Relaxed surfaces of Mg3ZnTe4 (P-43m)

Miller indices refer to the conventional cell with roughly a = 6.4 Å. A slab's termination, or an adsorbate's site, needn't be the most stable one. Unless it was free, the lattice is the bulk crystal's, which may come from another functional.

A (110) slab (9 Mg, 12 Te and 3 Zn atoms), relaxed in r2SCAN+rVV10 with the first 8 atoms held:
24
Lattice="6.3521 0 0 0 8.9833 0 0 0 25.62" pbc="T T F"
Mg 0 0 11.652
Te 4.814 2.317 11.652
Zn 0 4.492 11.652
Te 4.814 6.666 11.652
Te 1.538 4.492 13.826
Mg 3.176 2.246 13.897
Mg 3.176 6.737 13.897
Te 1.538 0 13.968
Te 4.714 2.159 6.971
Te 4.714 6.824 6.971
Zn 5.899 0 7.742
Mg 5.956 4.492 7.665
Mg 3.24 2.242 9.315
Mg 3.24 6.741 9.315
Te 1.579 0 9.372
Te 1.602 4.492 9.523
Te 4.842 2.172 16.125
Te 4.842 6.811 16.125
Zn 0.058 0 16.212
Mg 0.051 4.492 16.225
Mg 2.745 2.207 17.885
Mg 2.745 6.776 17.885
Te 1.302 0 18.52
Te 1.482 4.492 18.59

A (210) slab (12 Mg, 16 Te and 4 Zn atoms), relaxed in r2SCAN+rVV10 with the first 14 atoms held:
32
Lattice="6.3521 0 0 0 14.2038 0 0 0 27.1034" pbc="T T F"
Mg 3.176 0 11.421
Mg 0 7.102 11.421
Te 1.538 2.153 12.064
Te 4.814 9.3 12.154
Mg 3.176 4.261 12.842
Zn 0 11.363 12.842
Te 4.814 13.426 13.529
Te 1.538 6.369 13.619
Mg 0 1.42 14.262
Mg 3.176 8.522 14.262
Te 1.538 10.675 14.905
Te 4.814 3.618 14.995
Zn 0 5.682 15.682
Mg 3.176 12.783 15.682
Te 1.263 3.655 7.82
Mg 2.513 5.761 9.009
Te 1.264 8.088 9.151
Te 4.867 0.594 9.284
Mg 3.14 2.592 9.386
Zn 6.281 2.686 9.873
Mg 2.697 9.949 10.532
Te 4.683 4.891 10.597
Te 1.327 12.238 10.737
Te 4.654 7.58 16.428
Te 1.401 0.705 16.537
Mg 5.89 9.954 16.618
Mg 3.073 2.98 17.161
Mg 6.291 3.093 17.703
Te 1.562 5.177 17.757
Te 4.498 11.897 17.962
Zn 5.572 14.177 17.969
Te 4.51 1.9 19.281

A (331) slab (21 Mg, 28 Te and 7 Zn atoms), relaxed in r2SCAN+rVV10 with the first 24 atoms held:
56
Lattice="8.9833 0 0 4.4916 19.5785 0 0 0 23.5085" pbc="T T F"
Te 8.983 13.363 10.075
Te 2.317 3.655 10.167
Te 6.666 3.655 10.167
Te 4.492 13.331 10.213
Zn 4.492 5.152 10.519
Mg 8.983 5.152 10.519
Mg 6.737 14.942 10.519
Mg 11.229 14.942 10.519
Te 8.983 19.546 11.532
Te 2.317 9.838 11.624
Te 6.666 9.838 11.624
Te 4.492 19.513 11.67
Mg 2.246 1.546 11.977
Mg 6.737 1.546 11.977
Zn 4.492 11.335 11.977
Mg 8.983 11.335 11.977
Te 4.492 6.15 12.989
Te 8.983 6.118 13.127
Te 6.666 16.021 13.081
Te 11.3 16.021 13.081
Mg 2.246 7.728 13.434
Mg 6.737 7.728 13.434
Zn 4.492 17.518 13.434
Mg 8.983 17.518 13.434
Te 4.492 0.678 7.057
Te 8.983 0.912 7.095
Te 6.823 10.684 7.092
Te 11.143 10.684 7.092
Mg 2.307 1.894 8.019
Mg 6.676 1.894 8.019
Mg 4.492 11.718 7.977
Zn 8.983 11.618 8.081
Te 6.787 16.889 8.641
Te 11.18 16.889 8.641
Te 4.492 6.976 8.688
Te 8.983 7.125 8.714
Zn 8.983 18.268 8.79
Mg 2.277 8.585 8.938
Mg 6.706 8.585 8.938
Mg 4.492 18.375 8.89
Mg 4.492 3.854 14.306
Zn 8.983 3.898 14.313
Mg 6.745 13.694 14.369
Mg 11.221 13.694 14.369
Te 4.492 12.242 14.615
Te 2.151 2.546 14.748
Te 6.832 2.546 14.748
Te 8.983 12.206 14.776
Mg 6.684 19.509 15.641
Mg 11.282 19.509 15.641
Zn 8.983 9.741 15.714
Mg 4.492 9.755 15.734
Te 4.492 18.025 16.06
Te 2.158 8.444 16.157
Te 6.826 8.444 16.157
Te 8.983 18.224 16.154

A (110) slab (18 Mg, 24 Te and 6 Zn atoms), relaxed in r2SCAN+rVV10:
48
Lattice="8.9833 0 0 0 12.7042 0 0 0 27.9368" pbc="T T F"
Te 4.492 11.358 7.009
Te 0 11.065 7.064
Mg 2.331 10.067 7.89
Mg 6.652 10.067 7.89
Mg 0 0.125 9.241
Zn 4.492 0.221 9.171
Te 2.303 1.654 9.191
Te 6.681 1.654 9.191
Te 2.338 7.757 9.485
Te 6.645 7.757 9.485
Mg 0 6.49 10.12
Zn 4.492 6.54 10.258
Te 4.492 11.094 11.435
Mg 2.232 2.898 11.578
Mg 6.751 2.898 11.578
Te 0 11.109 11.613
Mg 2.259 9.496 11.814
Mg 6.724 9.496 11.814
Te 4.492 4.581 11.869
Te 0 4.57 11.978
Zn 0 12.547 13.826
Mg 4.492 12.546 13.775
Te 2.177 1.397 13.951
Te 6.807 1.397 13.951
Te 2.177 7.749 13.986
Te 6.807 7.749 13.986
Zn 0 6.195 14.111
Mg 4.492 6.194 14.162
Te 0 10.922 15.959
Mg 2.259 3.143 16.123
Mg 6.724 3.143 16.123
Te 4.492 10.934 16.067
Te 0 4.757 16.324
Mg 2.232 9.25 16.359
Mg 6.751 9.25 16.359
Te 4.492 4.742 16.502
Zn 4.492 0.188 17.679
Mg 0 0.138 17.817
Te 2.338 1.405 18.452
Te 6.645 1.405 18.452
Mg 0 6.477 18.696
Te 2.303 8.006 18.746
Te 6.681 8.006 18.746
Zn 4.492 6.574 18.766
Mg 2.331 3.715 20.047
Mg 6.652 3.715 20.047
Te 0 4.713 20.873
Te 4.492 5.006 20.927
